Relaxed structures from a DFT study of acetylacetone (enol) adsorbed on hydroxylated wurtzite ZnO(10-10), with 3.0 terminal OH, 3.0 bridging OH and 3.0 H2O per nm²

They can include metastable forms and reference structures, such as a clean host or a free molecule. Learned potentials proposed many of the starting structures, and made any amorphous part.

A slab (C5H40O82Zn64), relaxed in r2SCAN+rVV10 with the first 88 atoms held:
191
Lattice="12.9027 0 0 0 10.3924 0 0 0 35" pbc="T T F"
H 1.854 4.167 5.003
H 8.318 4.17 5.008
H 1.847 9.373 5
H 8.319 9.37 5.009
H 6.069 4.037 5.57
H 12.515 4.037 5.569
H 6.075 9.238 5.571
H 12.517 9.236 5.568
O 1.286 4.003 5.761
O 5.088 4.026 5.765
O 7.744 4.007 5.762
O 11.533 4.026 5.764
O 1.282 9.206 5.76
O 5.092 9.226 5.764
O 7.747 9.205 5.763
O 11.533 9.224 5.76
H 4.942 3.122 6.176
H 11.389 3.121 6.174
H 4.946 8.321 6.171
H 11.388 8.32 6.169
H 1.544 2.453 6.562
H 7.999 2.456 6.565
H 1.546 7.647 6.561
H 8.002 7.651 6.565
O 4.84 1.925 7.349
O 11.291 1.925 7.347
Zn 1.596 5.087 7.326
Zn 8.048 5.091 7.327
O 4.841 7.121 7.347
O 11.292 7.121 7.347
Zn 1.595 10.286 7.326
Zn 8.048 10.287 7.33
Zn 4.858 0.016 7.388
Zn 11.307 0.016 7.384
O 1.598 1.899 7.387
O 8.049 1.902 7.389
Zn 4.857 5.213 7.388
Zn 11.308 5.212 7.388
O 1.599 7.095 7.386
O 8.051 7.097 7.39
Zn 3.285 2.573 8.286
Zn 6.37 2.577 8.334
Zn 9.738 2.574 8.288
Zn 12.822 2.575 8.333
O 3.223 4.545 8.29
O 9.675 4.546 8.292
Zn 3.287 7.769 8.285
Zn 6.372 7.772 8.333
Zn 9.739 7.77 8.288
Zn 12.823 7.772 8.332
O 3.223 9.742 8.289
O 9.676 9.742 8.292
O 0.008 4.541 8.365
O 6.46 4.542 8.366
O 0.007 9.737 8.365
O 6.46 9.737 8.367
O 3.217 1.942 10.145
O 9.669 1.943 10.146
O 3.217 7.139 10.144
O 9.669 7.139 10.147
O 0 1.941 10.18
O 6.451 1.942 10.181
Zn 0.002 5.164 10.217
Zn 3.221 5.161 10.169
Zn 6.453 5.164 10.218
Zn 9.673 5.161 10.171
O 0 7.138 10.18
O 6.451 7.138 10.181
Zn 0.001 10.359 10.217
Zn 3.221 10.357 10.169
Zn 6.452 10.36 10.218
Zn 9.673 10.357 10.171
Zn 1.617 2.58 11.08
Zn 4.825 2.575 11.082
Zn 8.068 2.58 11.08
Zn 11.278 2.576 11.082
O 1.624 4.546 11.136
O 4.824 4.545 11.131
O 8.075 4.546 11.136
O 11.277 4.545 11.132
Zn 1.617 7.777 11.079
Zn 4.826 7.771 11.081
Zn 8.068 7.777 11.08
Zn 11.279 7.772 11.082
O 1.623 9.742 11.136
O 4.824 9.74 11.131
O 8.075 9.743 11.136
O 11.276 9.74 11.132
O 1.595 1.962 12.953
O 4.84 1.959 12.956
O 8.048 1.962 12.952
O 11.293 1.96 12.957
Zn 1.609 5.191 12.989
Zn 4.842 5.184 12.984
Zn 8.059 5.189 12.991
Zn 11.291 5.182 12.985
O 1.601 7.16 12.952
O 4.844 7.156 12.957
O 8.046 7.158 12.952
O 11.298 7.154 12.952
Zn 1.607 10.386 12.989
Zn 4.84 10.379 12.983
Zn 8.057 10.386 12.989
Zn 11.293 10.381 12.983
Zn 3.215 2.586 13.873
Zn 6.448 2.583 13.912
Zn 9.667 2.582 13.877
Zn 12.898 2.58 13.917
O 0.003 4.557 13.926
O 3.222 4.558 13.905
O 6.452 4.56 13.932
O 9.673 4.553 13.903
Zn 3.221 7.779 13.879
Zn 6.449 7.772 13.924
Zn 9.67 7.779 13.866
Zn 12.901 7.777 13.911
O 0.001 9.755 13.932
O 3.22 9.752 13.903
O 6.451 9.751 13.926
O 9.674 9.752 13.897
O 3.205 1.958 15.72
O 9.66 1.952 15.724
Zn 3.303 5.2 15.75
O 3.218 7.165 15.73
O 9.675 7.156 15.707
Zn 3.3 10.385 15.747
Zn 9.749 10.379 15.743
O 6.441 1.957 15.785
O 12.891 1.961 15.796
Zn 6.385 5.192 15.796
Zn 9.752 5.192 15.752
Zn 12.832 5.191 15.783
O 6.446 7.165 15.805
O 12.9 7.163 15.787
Zn 6.383 10.376 15.785
Zn 12.827 10.381 15.791
Zn 1.618 2.511 16.75
Zn 8.066 2.51 16.75
Zn 4.815 2.641 16.68
Zn 11.258 2.633 16.697
O 1.619 4.517 16.686
O 4.83 4.547 16.739
O 8.07 4.507 16.685
O 11.287 4.538 16.732
Zn 4.822 7.835 16.727
Zn 11.268 7.825 16.698
O 1.617 9.714 16.695
O 4.83 9.746 16.74
O 8.073 9.698 16.681
O 11.277 9.739 16.748
Zn 1.621 7.706 16.754
Zn 8.085 7.688 16.767
H 1.658 5.069 17.512
H 8.134 5.073 17.509
H 1.668 10.259 17.522
H 8.108 10.264 17.498
H 4.718 0.544 17.89
H 11.156 0.539 17.905
H 4.703 5.752 17.941
H 11.214 5.752 17.925
O 8.338 1.417 18.318
O 11.009 1.441 18.328
O 1.919 1.451 18.338
O 4.57 1.452 18.302
O 1.895 6.617 18.322
O 8.448 6.555 18.284
O 4.532 6.653 18.34
O 11.044 6.652 18.327
H 3.586 1.469 18.483
H 10.029 1.457 18.517
H 10.041 6.636 18.477
H 3.542 6.658 18.508
H 7.698 1.538 19.026
H 7.884 6.886 19
H 1.312 1.615 19.065
H 1.326 6.8 19.075
H 9.282 9.19 19.399
O 6.808 8.343 19.621
H 5.307 8.626 19.8
O 4.551 9.208 20.17
C 7.33 9.302 20.252
C 8.824 9.352 20.376
H 3.425 1.039 20.758
C 5.141 10.196 20.798
H 9.178 10.294 20.79
C 6.517 10.295 20.859
H 9.149 8.53 21.019
H 6.966 0.723 21.4
C 4.215 0.759 21.455
H 4.736 1.649 21.799
H 3.74 0.267 22.308

A slab (C5H40O82Zn64), relaxed in r2SCAN+rVV10 with the first 88 atoms held:
191
Lattice="12.9027 0 0 0 10.3924 0 0 0 35" pbc="T T F"
H 1.854 4.167 5.003
H 8.318 4.17 5.008
H 1.847 9.373 5
H 8.319 9.37 5.009
H 6.069 4.037 5.57
H 12.515 4.037 5.569
H 6.075 9.238 5.571
H 12.517 9.236 5.568
O 1.286 4.003 5.761
O 5.088 4.026 5.765
O 7.744 4.007 5.762
O 11.533 4.026 5.764
O 1.282 9.206 5.76
O 5.092 9.226 5.764
O 7.747 9.205 5.763
O 11.533 9.224 5.76
H 4.942 3.122 6.176
H 11.389 3.121 6.174
H 4.946 8.321 6.171
H 11.388 8.32 6.169
H 1.544 2.453 6.562
H 7.999 2.456 6.565
H 1.546 7.647 6.561
H 8.002 7.651 6.565
O 4.84 1.925 7.349
O 11.291 1.925 7.347
Zn 1.596 5.087 7.326
Zn 8.048 5.091 7.327
O 4.841 7.121 7.347
O 11.292 7.121 7.347
Zn 1.595 10.286 7.326
Zn 8.048 10.287 7.33
Zn 4.858 0.016 7.388
Zn 11.307 0.016 7.384
O 1.598 1.899 7.387
O 8.049 1.902 7.389
Zn 4.857 5.213 7.388
Zn 11.308 5.212 7.388
O 1.599 7.095 7.386
O 8.051 7.097 7.39
Zn 3.285 2.573 8.286
Zn 6.37 2.577 8.334
Zn 9.738 2.574 8.288
Zn 12.822 2.575 8.333
O 3.223 4.545 8.29
O 9.675 4.546 8.292
Zn 3.287 7.769 8.285
Zn 6.372 7.772 8.333
Zn 9.739 7.77 8.288
Zn 12.823 7.772 8.332
O 3.223 9.742 8.289
O 9.676 9.742 8.292
O 0.008 4.541 8.365
O 6.46 4.542 8.366
O 0.007 9.737 8.365
O 6.46 9.737 8.367
O 3.217 1.942 10.145
O 9.669 1.943 10.146
O 3.217 7.139 10.144
O 9.669 7.139 10.147
O 0 1.941 10.18
O 6.451 1.942 10.181
Zn 0.002 5.164 10.217
Zn 3.221 5.161 10.169
Zn 6.453 5.164 10.218
Zn 9.673 5.161 10.171
O 0 7.138 10.18
O 6.451 7.138 10.181
Zn 0.001 10.359 10.217
Zn 3.221 10.357 10.169
Zn 6.452 10.36 10.218
Zn 9.673 10.357 10.171
Zn 1.617 2.58 11.08
Zn 4.825 2.575 11.082
Zn 8.068 2.58 11.08
Zn 11.278 2.576 11.082
O 1.624 4.546 11.136
O 4.824 4.545 11.131
O 8.075 4.546 11.136
O 11.277 4.545 11.132
Zn 1.617 7.777 11.079
Zn 4.826 7.771 11.081
Zn 8.068 7.777 11.08
Zn 11.279 7.772 11.082
O 1.623 9.742 11.136
O 4.824 9.74 11.131
O 8.075 9.743 11.136
O 11.276 9.74 11.132
O 1.601 1.964 12.953
O 4.844 1.96 12.957
O 8.046 1.961 12.952
O 11.297 1.957 12.952
Zn 1.607 5.19 12.989
Zn 4.84 5.183 12.984
Zn 8.057 5.189 12.989
Zn 11.293 5.185 12.983
O 1.595 7.159 12.952
O 4.84 7.156 12.955
O 8.048 7.158 12.952
O 11.293 7.157 12.957
Zn 1.608 10.387 12.989
Zn 4.842 10.38 12.984
Zn 8.059 10.385 12.992
Zn 11.291 10.378 12.985
Zn 3.22 2.583 13.879
Zn 6.449 2.576 13.925
Zn 9.669 2.583 13.866
Zn 12.901 2.581 13.911
O 0.001 4.559 13.932
O 3.22 4.556 13.903
O 6.451 4.554 13.926
O 9.674 4.556 13.897
Zn 3.215 7.782 13.872
Zn 6.447 7.779 13.912
Zn 9.667 7.778 13.877
Zn 12.899 7.776 13.917
O 9.673 9.75 13.903
O 0.003 9.753 13.925
O 3.221 9.754 13.905
O 6.451 9.756 13.932
Zn 3.303 0.003 15.749
O 3.217 1.968 15.731
O 9.675 1.96 15.708
Zn 3.3 5.189 15.747
Zn 9.749 5.182 15.743
O 9.659 7.148 15.724
O 3.205 7.154 15.72
O 6.445 1.969 15.806
O 12.899 1.967 15.787
Zn 6.383 5.179 15.785
Zn 12.827 5.185 15.791
O 6.441 7.153 15.785
O 12.891 7.157 15.796
Zn 6.385 10.388 15.796
Zn 9.751 10.388 15.752
Zn 12.832 10.387 15.782
Zn 4.822 2.638 16.727
Zn 11.268 2.629 16.698
O 1.616 4.518 16.695
O 4.83 4.549 16.74
O 8.073 4.502 16.681
O 11.277 4.542 16.747
Zn 1.618 7.708 16.749
Zn 4.815 7.837 16.68
Zn 11.258 7.829 16.697
O 1.618 9.713 16.686
O 4.83 9.743 16.739
O 8.07 9.703 16.685
O 11.287 9.735 16.732
Zn 1.621 2.51 16.754
Zn 8.085 2.492 16.769
Zn 8.066 7.706 16.75
H 1.668 5.062 17.522
H 8.108 5.068 17.498
H 1.657 10.265 17.512
H 8.133 10.269 17.509
H 4.701 0.555 17.941
H 11.215 0.555 17.925
H 4.717 5.74 17.89
H 11.156 5.735 17.905
O 1.893 1.42 18.322
O 8.448 1.357 18.285
O 4.53 1.456 18.34
O 11.045 1.455 18.327
O 1.918 6.647 18.338
O 4.569 6.648 18.302
O 8.337 6.613 18.318
O 11.009 6.637 18.328
H 10.042 1.439 18.478
H 3.54 1.461 18.508
H 3.585 6.665 18.483
H 10.029 6.653 18.517
H 7.883 1.688 19
H 7.698 6.737 19.027
H 1.325 1.603 19.074
H 1.31 6.81 19.064
H 9.274 3.998 19.405
O 6.799 3.155 19.605
H 5.295 3.432 19.785
O 4.538 4.009 20.158
C 7.317 4.108 20.248
C 8.81 4.159 20.381
C 5.124 4.993 20.796
H 9.162 5.1 20.798
H 3.41 6.231 20.758
C 6.5 5.094 20.862
H 9.133 3.336 21.024
H 6.946 5.91 21.412
C 4.194 5.941 21.458
H 4.714 6.826 21.818
H 3.712 5.439 22.301

A slab (C5H40O82Zn64), relaxed in r2SCAN+rVV10 with the first 88 atoms held:
191
Lattice="12.9027 0 0 0 10.3924 0 0 0 35" pbc="T T F"
H 1.854 4.167 5.003
H 8.318 4.17 5.008
H 1.847 9.373 5
H 8.319 9.37 5.009
H 6.069 4.037 5.57
H 12.515 4.037 5.569
H 6.075 9.238 5.571
H 12.517 9.236 5.568
O 1.286 4.003 5.761
O 5.088 4.026 5.765
O 7.744 4.007 5.762
O 11.533 4.026 5.764
O 1.282 9.206 5.76
O 5.092 9.226 5.764
O 7.747 9.205 5.763
O 11.533 9.224 5.76
H 4.942 3.122 6.176
H 11.389 3.121 6.174
H 4.946 8.321 6.171
H 11.388 8.32 6.169
H 1.544 2.453 6.562
H 7.999 2.456 6.565
H 1.546 7.647 6.561
H 8.002 7.651 6.565
O 4.84 1.925 7.349
O 11.291 1.925 7.347
Zn 1.596 5.087 7.326
Zn 8.048 5.091 7.327
O 4.841 7.121 7.347
O 11.292 7.121 7.347
Zn 1.595 10.286 7.326
Zn 8.048 10.287 7.33
Zn 4.858 0.016 7.388
Zn 11.307 0.016 7.384
O 1.598 1.899 7.387
O 8.049 1.902 7.389
Zn 4.857 5.213 7.388
Zn 11.308 5.212 7.388
O 1.599 7.095 7.386
O 8.051 7.097 7.39
Zn 3.285 2.573 8.286
Zn 6.37 2.577 8.334
Zn 9.738 2.574 8.288
Zn 12.822 2.575 8.333
O 3.223 4.545 8.29
O 9.675 4.546 8.292
Zn 3.287 7.769 8.285
Zn 6.372 7.772 8.333
Zn 9.739 7.77 8.288
Zn 12.823 7.772 8.332
O 3.223 9.742 8.289
O 9.676 9.742 8.292
O 0.008 4.541 8.365
O 6.46 4.542 8.366
O 0.007 9.737 8.365
O 6.46 9.737 8.367
O 3.217 1.942 10.145
O 9.669 1.943 10.146
O 3.217 7.139 10.144
O 9.669 7.139 10.147
O 0 1.941 10.18
O 6.451 1.942 10.181
Zn 0.002 5.164 10.217
Zn 3.221 5.161 10.169
Zn 6.453 5.164 10.218
Zn 9.673 5.161 10.171
O 0 7.138 10.18
O 6.451 7.138 10.181
Zn 0.001 10.359 10.217
Zn 3.221 10.357 10.169
Zn 6.452 10.36 10.218
Zn 9.673 10.357 10.171
Zn 1.617 2.58 11.08
Zn 4.825 2.575 11.082
Zn 8.068 2.58 11.08
Zn 11.278 2.576 11.082
O 1.624 4.546 11.136
O 4.824 4.545 11.131
O 8.075 4.546 11.136
O 11.277 4.545 11.132
Zn 1.617 7.777 11.079
Zn 4.826 7.771 11.081
Zn 8.068 7.777 11.08
Zn 11.279 7.772 11.082
O 1.623 9.742 11.136
O 4.824 9.74 11.131
O 8.075 9.743 11.136
O 11.276 9.74 11.132
O 1.596 1.964 12.955
O 4.84 1.959 12.956
O 8.05 1.963 12.953
O 11.296 1.961 12.958
Zn 1.608 5.19 12.99
Zn 4.84 5.182 12.985
Zn 8.058 5.187 12.993
Zn 11.293 5.183 12.984
O 1.597 7.159 12.951
O 4.841 7.154 12.955
O 8.05 7.157 12.951
O 11.297 7.155 12.954
Zn 1.606 10.388 12.988
Zn 4.839 10.379 12.982
Zn 8.059 10.386 12.988
Zn 11.294 10.382 12.983
Zn 3.216 2.587 13.876
Zn 6.449 2.584 13.91
Zn 9.669 2.584 13.878
Zn 12.899 2.58 13.922
O 0.003 4.558 13.929
O 3.22 4.559 13.907
O 6.45 4.561 13.934
O 9.675 4.555 13.902
Zn 3.217 7.777 13.873
Zn 6.449 7.769 13.916
Zn 9.67 7.779 13.87
Zn 12.9 7.778 13.914
O 3.219 9.75 13.899
O 6.451 9.747 13.918
O 0.002 9.756 13.932
O 9.675 9.752 13.897
O 3.209 1.958 15.724
O 9.664 1.957 15.725
Zn 9.758 5.195 15.749
O 3.21 7.158 15.724
O 9.673 7.158 15.715
Zn 3.297 10.387 15.74
Zn 9.75 10.383 15.743
O 6.446 1.961 15.784
O 12.894 1.966 15.804
Zn 3.304 5.192 15.757
Zn 6.372 5.178 15.805
Zn 12.832 5.189 15.787
O 6.444 7.153 15.794
O 12.897 7.163 15.792
Zn 6.387 10.381 15.774
Zn 12.83 10.386 15.789
Zn 4.821 2.63 16.692
Zn 11.258 2.636 16.709
O 1.616 4.516 16.694
O 4.82 4.535 16.748
O 8.077 4.507 16.67
O 11.287 4.543 16.738
Zn 4.817 7.832 16.691
Zn 11.265 7.83 16.703
O 1.619 9.714 16.694
O 4.832 9.741 16.723
O 8.068 9.7 16.667
O 11.281 9.742 16.741
Zn 1.623 2.51 16.758
Zn 8.069 2.508 16.756
Zn 1.619 7.704 16.751
Zn 8.077 7.698 16.752
H 1.664 5.071 17.517
H 8.122 5.054 17.496
H 1.673 10.263 17.519
H 8.112 10.265 17.489
H 4.743 0.516 17.873
H 11.156 0.536 17.907
H 11.194 5.746 17.93
H 4.775 5.801 18.019
O 1.947 1.446 18.337
O 4.606 1.416 18.308
O 8.341 1.369 18.291
O 10.995 1.435 18.329
O 1.919 6.628 18.328
O 8.429 6.646 18.315
O 11.057 6.653 18.334
O 4.561 6.711 18.354
H 3.625 1.436 18.504
H 10.005 1.442 18.484
H 3.57 6.689 18.509
H 10.076 6.667 18.539
H 7.743 1.533 19.029
H 7.754 6.662 19
H 1.366 1.608 19.085
H 1.331 6.791 19.069
H 4.278 3.904 19.421
O 6.742 4.653 19.474
H 8.243 4.439 19.73
C 6.241 3.785 20.23
O 9.018 3.94 20.171
C 4.752 3.742 20.39
H 4.407 2.806 20.824
H 10.082 1.671 20.915
C 8.447 3.009 20.901
C 7.075 2.883 20.96
H 4.455 4.571 21.039
H 6.637 2.118 21.584
C 9.394 2.129 21.63
H 8.872 1.356 22.188
H 9.997 2.731 22.314

A slab (C5H40O82Zn64), relaxed in r2SCAN+rVV10 with the first 88 atoms held:
191
Lattice="12.9027 0 0 0 10.3924 0 0 0 35" pbc="T T F"
H 1.854 4.167 5.003
H 8.318 4.17 5.008
H 1.847 9.373 5
H 8.319 9.37 5.009
H 6.069 4.037 5.57
H 12.515 4.037 5.569
H 6.075 9.238 5.571
H 12.517 9.236 5.568
O 1.286 4.003 5.761
O 5.088 4.026 5.765
O 7.744 4.007 5.762
O 11.533 4.026 5.764
O 1.282 9.206 5.76
O 5.092 9.226 5.764
O 7.747 9.205 5.763
O 11.533 9.224 5.76
H 4.942 3.122 6.176
H 11.389 3.121 6.174
H 4.946 8.321 6.171
H 11.388 8.32 6.169
H 1.544 2.453 6.562
H 7.999 2.456 6.565
H 1.546 7.647 6.561
H 8.002 7.651 6.565
O 4.84 1.925 7.349
O 11.291 1.925 7.347
Zn 1.596 5.087 7.326
Zn 8.048 5.091 7.327
O 4.841 7.121 7.347
O 11.292 7.121 7.347
Zn 1.595 10.286 7.326
Zn 8.048 10.287 7.33
Zn 4.858 0.016 7.388
Zn 11.307 0.016 7.384
O 1.598 1.899 7.387
O 8.049 1.902 7.389
Zn 4.857 5.213 7.388
Zn 11.308 5.212 7.388
O 1.599 7.095 7.386
O 8.051 7.097 7.39
Zn 3.285 2.573 8.286
Zn 6.37 2.577 8.334
Zn 9.738 2.574 8.288
Zn 12.822 2.575 8.333
O 3.223 4.545 8.29
O 9.675 4.546 8.292
Zn 3.287 7.769 8.285
Zn 6.372 7.772 8.333
Zn 9.739 7.77 8.288
Zn 12.823 7.772 8.332
O 3.223 9.742 8.289
O 9.676 9.742 8.292
O 0.008 4.541 8.365
O 6.46 4.542 8.366
O 0.007 9.737 8.365
O 6.46 9.737 8.367
O 3.217 1.942 10.145
O 9.669 1.943 10.146
O 3.217 7.139 10.144
O 9.669 7.139 10.147
O 0 1.941 10.18
O 6.451 1.942 10.181
Zn 0.002 5.164 10.217
Zn 3.221 5.161 10.169
Zn 6.453 5.164 10.218
Zn 9.673 5.161 10.171
O 0 7.138 10.18
O 6.451 7.138 10.181
Zn 0.001 10.359 10.217
Zn 3.221 10.357 10.169
Zn 6.452 10.36 10.218
Zn 9.673 10.357 10.171
Zn 1.617 2.58 11.08
Zn 4.825 2.575 11.082
Zn 8.068 2.58 11.08
Zn 11.278 2.576 11.082
O 1.624 4.546 11.136
O 4.824 4.545 11.131
O 8.075 4.546 11.136
O 11.277 4.545 11.132
Zn 1.617 7.777 11.079
Zn 4.826 7.771 11.081
Zn 8.068 7.777 11.08
Zn 11.279 7.772 11.082
O 1.623 9.742 11.136
O 4.824 9.74 11.131
O 8.075 9.743 11.136
O 11.276 9.74 11.132
O 1.595 1.962 12.953
O 4.84 1.959 12.956
O 8.048 1.962 12.952
O 11.293 1.96 12.957
Zn 1.609 5.191 12.989
Zn 4.842 5.184 12.984
Zn 8.058 5.189 12.991
Zn 11.291 5.182 12.985
O 1.601 7.16 12.952
O 4.844 7.156 12.957
O 8.046 7.158 12.952
O 11.297 7.154 12.952
Zn 1.606 10.386 12.989
Zn 4.84 10.379 12.983
Zn 8.056 10.385 12.989
Zn 11.293 10.381 12.983
Zn 3.215 2.586 13.873
Zn 6.447 2.583 13.912
Zn 9.667 2.582 13.877
Zn 12.898 2.58 13.917
O 0.003 4.556 13.925
O 3.221 4.558 13.905
O 6.451 4.56 13.932
O 9.673 4.553 13.903
Zn 3.22 7.779 13.879
Zn 6.449 7.772 13.925
Zn 9.669 7.779 13.866
Zn 12.901 7.777 13.911
O 0 9.755 13.932
O 3.22 9.752 13.903
O 6.451 9.75 13.926
O 9.674 9.752 13.897
O 3.205 1.958 15.72
O 9.659 1.952 15.724
Zn 3.303 5.199 15.749
O 3.217 7.164 15.73
O 9.675 7.156 15.708
Zn 3.3 10.385 15.747
Zn 9.749 10.379 15.743
O 6.441 1.957 15.784
O 12.891 1.961 15.796
Zn 6.385 5.191 15.796
Zn 9.751 5.192 15.751
Zn 12.832 5.191 15.782
O 6.445 7.165 15.806
O 12.899 7.163 15.787
Zn 6.382 10.375 15.785
Zn 12.827 10.381 15.791
Zn 1.618 2.511 16.749
Zn 8.066 2.51 16.75
Zn 4.815 2.64 16.68
Zn 11.258 2.633 16.697
O 1.618 4.517 16.686
O 4.829 4.547 16.739
O 8.07 4.506 16.684
O 11.287 4.539 16.732
Zn 4.822 7.834 16.727
Zn 11.267 7.825 16.698
O 1.616 9.714 16.695
O 4.83 9.745 16.74
O 8.073 9.698 16.681
O 11.277 9.739 16.748
Zn 1.621 7.706 16.754
Zn 8.084 7.688 16.769
H 1.657 5.069 17.512
H 8.133 5.073 17.508
H 1.668 10.258 17.522
H 8.107 10.263 17.498
H 4.718 0.544 17.89
H 11.155 0.54 17.906
H 4.701 5.751 17.94
H 11.215 5.751 17.924
O 8.337 1.418 18.319
O 11.008 1.441 18.328
O 1.918 1.451 18.338
O 4.569 1.452 18.302
O 1.893 6.616 18.322
O 8.448 6.551 18.284
O 4.53 6.652 18.34
O 11.045 6.651 18.327
H 3.584 1.468 18.483
H 10.028 1.458 18.517
H 10.043 6.634 18.478
H 3.54 6.657 18.508
H 7.699 1.545 19.027
H 7.881 6.881 18.997
H 1.312 1.614 19.065
H 1.324 6.798 19.074
H 9.274 9.197 19.392
O 6.797 8.362 19.585
H 5.293 8.64 19.771
O 4.539 9.214 20.153
C 7.318 9.307 20.238
C 8.811 9.353 20.369
H 3.44 1.069 20.763
C 5.128 10.189 20.8
H 9.166 10.29 20.793
C 6.503 10.287 20.865
H 9.132 8.524 21.006
H 6.953 0.704 21.423
C 4.201 0.741 21.472
H 4.728 1.604 21.871
H 3.688 0.222 22.286

A slab (C5H40O82Zn64), relaxed in r2SCAN+rVV10 with the first 88 atoms held:
191
Lattice="12.9027 0 0 0 10.3924 0 0 0 35" pbc="T T F"
H 1.854 4.167 5.003
H 8.318 4.17 5.008
H 1.847 9.373 5
H 8.319 9.37 5.009
H 6.069 4.037 5.57
H 12.515 4.037 5.569
H 6.075 9.238 5.571
H 12.517 9.236 5.568
O 1.286 4.003 5.761
O 5.088 4.026 5.765
O 7.744 4.007 5.762
O 11.533 4.026 5.764
O 1.282 9.206 5.76
O 5.092 9.226 5.764
O 7.747 9.205 5.763
O 11.533 9.224 5.76
H 4.942 3.122 6.176
H 11.389 3.121 6.174
H 4.946 8.321 6.171
H 11.388 8.32 6.169
H 1.544 2.453 6.562
H 7.999 2.456 6.565
H 1.546 7.647 6.561
H 8.002 7.651 6.565
O 4.84 1.925 7.349
O 11.291 1.925 7.347
Zn 1.596 5.087 7.326
Zn 8.048 5.091 7.327
O 4.841 7.121 7.347
O 11.292 7.121 7.347
Zn 1.595 10.286 7.326
Zn 8.048 10.287 7.33
Zn 4.858 0.016 7.388
Zn 11.307 0.016 7.384
O 1.598 1.899 7.387
O 8.049 1.902 7.389
Zn 4.857 5.213 7.388
Zn 11.308 5.212 7.388
O 1.599 7.095 7.386
O 8.051 7.097 7.39
Zn 3.285 2.573 8.286
Zn 6.37 2.577 8.334
Zn 9.738 2.574 8.288
Zn 12.822 2.575 8.333
O 3.223 4.545 8.29
O 9.675 4.546 8.292
Zn 3.287 7.769 8.285
Zn 6.372 7.772 8.333
Zn 9.739 7.77 8.288
Zn 12.823 7.772 8.332
O 3.223 9.742 8.289
O 9.676 9.742 8.292
O 0.008 4.541 8.365
O 6.46 4.542 8.366
O 0.007 9.737 8.365
O 6.46 9.737 8.367
O 3.217 1.942 10.145
O 9.669 1.943 10.146
O 3.217 7.139 10.144
O 9.669 7.139 10.147
O 0 1.941 10.18
O 6.451 1.942 10.181
Zn 0.002 5.164 10.217
Zn 3.221 5.161 10.169
Zn 6.453 5.164 10.218
Zn 9.673 5.161 10.171
O 0 7.138 10.18
O 6.451 7.138 10.181
Zn 0.001 10.359 10.217
Zn 3.221 10.357 10.169
Zn 6.452 10.36 10.218
Zn 9.673 10.357 10.171
Zn 1.617 2.58 11.08
Zn 4.825 2.575 11.082
Zn 8.068 2.58 11.08
Zn 11.278 2.576 11.082
O 1.624 4.546 11.136
O 4.824 4.545 11.131
O 8.075 4.546 11.136
O 11.277 4.545 11.132
Zn 1.617 7.777 11.079
Zn 4.826 7.771 11.081
Zn 8.068 7.777 11.08
Zn 11.279 7.772 11.082
O 1.623 9.742 11.136
O 4.824 9.74 11.131
O 8.075 9.743 11.136
O 11.276 9.74 11.132
Zn 1.605 0.013 12.98
Zn 4.844 0.002 12.979
Zn 8.063 0.016 12.983
Zn 11.286 0.009 12.977
O 1.619 1.979 12.971
O 4.838 1.969 12.971
O 8.035 1.981 12.969
O 11.286 1.98 12.97
Zn 1.598 5.188 12.976
Zn 4.842 5.178 12.979
Zn 8.075 5.189 12.976
Zn 11.288 5.188 12.978
O 1.598 7.158 12.95
O 4.846 7.155 12.962
O 8.056 7.16 12.951
O 11.289 7.16 12.953
Zn 0.007 2.589 13.927
Zn 9.653 2.589 13.912
O 3.215 4.527 13.863
O 6.464 4.537 13.888
O 9.678 4.565 13.908
O 12.899 4.569 13.92
Zn 3.215 7.806 13.853
Zn 6.46 7.808 13.891
Zn 9.671 7.801 13.872
Zn 12.896 7.791 13.898
O 3.22 9.77 13.89
O 6.459 9.775 13.919
O 9.673 9.772 13.902
O 12.9 9.764 13.903
Zn 3.235 2.55 13.965
Zn 6.431 2.552 13.989
Zn 3.292 0.037 15.736
Zn 9.743 0.045 15.742
Zn 3.167 5.18 15.665
Zn 6.53 5.207 15.692
Zn 9.787 5.203 15.747
O 3.18 7.13 15.696
O 9.677 7.167 15.717
Zn 6.386 0.034 15.784
Zn 12.846 0.036 15.752
O 0.02 2.001 15.804
O 3.263 1.997 15.848
O 9.621 2.004 15.774
Zn 12.796 5.193 15.772
O 6.493 7.159 15.769
O 12.884 7.162 15.773
O 6.39 1.991 15.878
O 4.85 4.63 16.515
Zn 4.818 7.767 16.572
O 1.618 9.716 16.628
O 4.832 9.658 16.622
Zn 11.27 2.636 16.698
O 1.566 4.514 16.662
O 8.123 4.545 16.684
Zn 8.101 7.747 16.746
Zn 1.599 7.75 16.697
Zn 11.271 7.866 16.677
O 8.07 9.725 16.665
O 11.293 9.77 16.703
O 11.285 4.551 16.771
Zn 1.66 2.495 16.896
Zn 7.999 2.518 16.906
Zn 4.814 2.546 17.101
H 4.807 4.995 17.413
H 1.654 5.003 17.507
H 8.118 5.072 17.516
H 1.585 10.31 17.466
H 8.172 10.296 17.49
H 4.59 0.143 17.891
H 11.256 0.529 17.866
H 11.195 5.769 17.902
O 1.591 1.187 18.333
O 8.495 1.274 18.336
O 11.128 1.42 18.325
O 1.94 6.728 18.326
O 11.055 6.678 18.312
O 4.416 6.809 18.343
O 6.292 3.233 18.444
O 8.384 6.708 18.355
O 4.446 0.955 18.474
H 10.149 1.403 18.537
O 3.427 3.488 18.459
H 10.072 6.7 18.495
H 3.359 6.787 18.47
H 3.486 1.003 18.656
H 0.787 1.235 18.86
H 7.865 1.361 19.056
H 1.416 6.978 19.091
H 7.94 7.014 19.149
H 4.818 7.082 19.171
C 6.142 3.633 19.643
C 3.637 3.738 19.681
H 8.025 4.605 19.872
H 1.754 4.655 20.07
C 4.91 3.859 20.272
C 7.408 3.887 20.42
H 7.996 2.969 20.494
C 2.415 3.923 20.539
H 1.875 2.973 20.562
H 4.94 4.136 21.317
H 7.216 4.266 21.422
H 2.646 4.233 21.556
